Relaxed surfaces of TiSi2 (Fddd)

Miller indices refer to the conventional cell with roughly a = 8.2 Å, b = 4.8 Å, c = 8.5 Å. A slab's termination, or an adsorbate's site, needn't be the most stable one. Unless it was free, the lattice is the bulk crystal's, which may come from another functional.

A (111) slab with N added as an adsorbate (1 N, 36 Si and 18 Ti atoms), relaxed in RPBE with the first 27 atoms held:
55
Lattice="-6.0293 4.7842 0 -8.4132 -4.7842 0 0 0 25.7013" pbc="T T F"
Si -9.551 -2.359 6.41
Si -4.737 -2.359 6.41
Si -5.952 2.426 6.41
Si -12.072 0.48 7.05
Si -7.258 0.48 7.05
Si -2.444 0.48 7.05
Ti -7.21 -2.011 7.392
Ti -8.426 2.773 7.392
Ti -3.611 2.773 7.392
Ti -9.617 -0.027 8.176
Ti -4.803 -0.027 8.176
Ti -6.018 4.757 8.176
Si -9.639 -2.585 8.778
Si -4.824 -2.585 8.778
Si -6.039 2.199 8.778
Si -12.049 -0.625 9.547
Si -7.235 -0.625 9.547
Si -2.421 -0.625 9.547
Si -7.17 -3.181 9.838
Si -8.385 1.603 9.838
Si -3.571 1.603 9.838
Si -9.574 -1.189 10.802
Si -4.76 -1.189 10.802
Si -5.975 3.595 10.802
Ti -9.635 -3.767 11.146
Ti -10.85 1.017 11.146
Ti -6.036 1.017 11.146
Ti -11.976 -1.816 12.053
Ti -7.176 -1.82 12.052
Ti -8.403 2.955 12.054
Si -13.266 0.384 12.411
Si -8.439 0.4 12.426
Si -3.638 0.388 12.39
Si -6.042 2.381 13.331
Si -9.632 -2.438 13.362
Si -4.821 -2.419 13.373
Si -5.966 -0.175 13.628
Si -1.158 -0.195 13.637
Si -10.777 -0.189 13.673
Si -7.154 -3.006 14.443
Si -3.547 1.788 14.394
Si -8.437 1.817 14.549
Ti -13.227 -0.797 14.998
Ti -8.377 -0.788 15.015
Ti -3.619 -0.732 14.971
Ti -9.59 -3.662 15.809
Ti -5.969 1.207 15.787
Ti -10.779 1.161 15.863
Si -7.3 3.332 16.144
Si -5.964 -1.359 16.208
Si -10.705 -1.332 16.154
Si -7.236 -3.489 16.777
N -7.167 -0.214 16.815
Si -3.635 1.531 16.764
Si -8.343 1.096 17.032

A (111) slab with N added as an adsorbate (1 N, 36 Si and 18 Ti atoms), relaxed in RPBE with the first 27 atoms held:
55
Lattice="-6.0293 4.7842 0 -8.4132 -4.7842 0 0 0 25.7013" pbc="T T F"
Si -9.551 -2.359 6.41
Si -4.737 -2.359 6.41
Si -5.952 2.426 6.41
Si -12.072 0.48 7.05
Si -7.258 0.48 7.05
Si -2.444 0.48 7.05
Ti -7.21 -2.011 7.392
Ti -8.426 2.773 7.392
Ti -3.611 2.773 7.392
Ti -9.617 -0.027 8.176
Ti -4.803 -0.027 8.176
Ti -6.018 4.757 8.176
Si -9.639 -2.585 8.778
Si -4.824 -2.585 8.778
Si -6.039 2.199 8.778
Si -12.049 -0.625 9.547
Si -7.235 -0.625 9.547
Si -2.421 -0.625 9.547
Si -7.17 -3.181 9.838
Si -8.385 1.603 9.838
Si -3.571 1.603 9.838
Si -9.574 -1.189 10.802
Si -4.76 -1.189 10.802
Si -5.975 3.595 10.802
Ti -9.635 -3.767 11.146
Ti -10.85 1.017 11.146
Ti -6.036 1.017 11.146
Ti -8.388 2.961 12.044
Ti -11.984 -1.817 12.051
Ti -7.18 -1.826 12.053
Si -13.262 0.396 12.435
Si -8.45 0.385 12.403
Si -3.632 0.385 12.393
Si -9.626 -2.414 13.369
Si -4.819 -2.396 13.355
Si -6.04 2.37 13.35
Si -5.978 -0.177 13.635
Si -1.147 -0.183 13.637
Si -10.788 -0.175 13.668
Si -8.406 1.788 14.413
Si -3.58 1.778 14.412
Si -7.162 -2.979 14.489
Ti -13.229 -0.795 14.998
Ti -8.397 -0.778 15.023
Ti -3.59 -0.766 14.988
Ti -9.616 -3.625 15.813
Ti -5.988 1.18 15.786
Ti -10.855 1.213 15.922
Si -10.775 -1.314 16.104
Si -7.182 3.455 16.129
Si -5.954 -1.275 16.267
Si -8.433 1.476 16.769
Si -3.651 1.515 16.787
Si -7.426 -3.402 16.939
N -5.9 -2.68 17.392

A (111) slab (36 Si and 18 Ti atoms), relaxed in RPBE with the first 27 atoms held:
54
Lattice="-6.0293 4.7842 0 -8.4132 -4.7842 0 0 0 25.7013" pbc="T T F"
Si -9.551 -2.359 6.41
Si -4.737 -2.359 6.41
Si -5.952 2.426 6.41
Si -12.072 0.48 7.05
Si -7.258 0.48 7.05
Si -2.444 0.48 7.05
Ti -7.21 -2.011 7.392
Ti -8.426 2.773 7.392
Ti -3.611 2.773 7.392
Ti -9.617 -0.027 8.176
Ti -4.803 -0.027 8.176
Ti -6.018 4.757 8.176
Si -9.639 -2.585 8.778
Si -4.824 -2.585 8.778
Si -6.039 2.199 8.778
Si -12.049 -0.625 9.547
Si -7.235 -0.625 9.547
Si -2.421 -0.625 9.547
Si -7.17 -3.181 9.838
Si -8.385 1.603 9.838
Si -3.571 1.603 9.838
Si -9.574 -1.189 10.802
Si -4.76 -1.189 10.802
Si -5.975 3.595 10.802
Ti -9.635 -3.767 11.146
Ti -10.85 1.017 11.146
Ti -6.036 1.017 11.146
Ti -11.983 -1.824 12.054
Ti -7.169 -1.824 12.055
Ti -8.385 2.961 12.054
Si -13.259 0.383 12.401
Si -8.445 0.383 12.401
Si -3.632 0.383 12.401
Si -9.633 -2.408 13.363
Si -4.819 -2.408 13.363
Si -6.034 2.376 13.363
Si -10.789 -0.181 13.657
Si -5.975 -0.18 13.656
Si -1.16 -0.181 13.656
Si -7.17 -3.004 14.423
Si -8.389 1.779 14.423
Si -3.572 1.78 14.421
Ti -13.22 -0.777 15.03
Ti -8.405 -0.777 15.028
Ti -3.591 -0.776 15.028
Ti -9.596 -3.575 15.811
Ti -10.81 1.211 15.813
Ti -5.998 1.209 15.811
Si -10.763 -1.279 16.156
Si -5.951 -1.28 16.155
Si -7.165 3.504 16.153
Si -7.253 -3.229 16.79
Si -8.467 1.555 16.792
Si -3.655 1.559 16.79
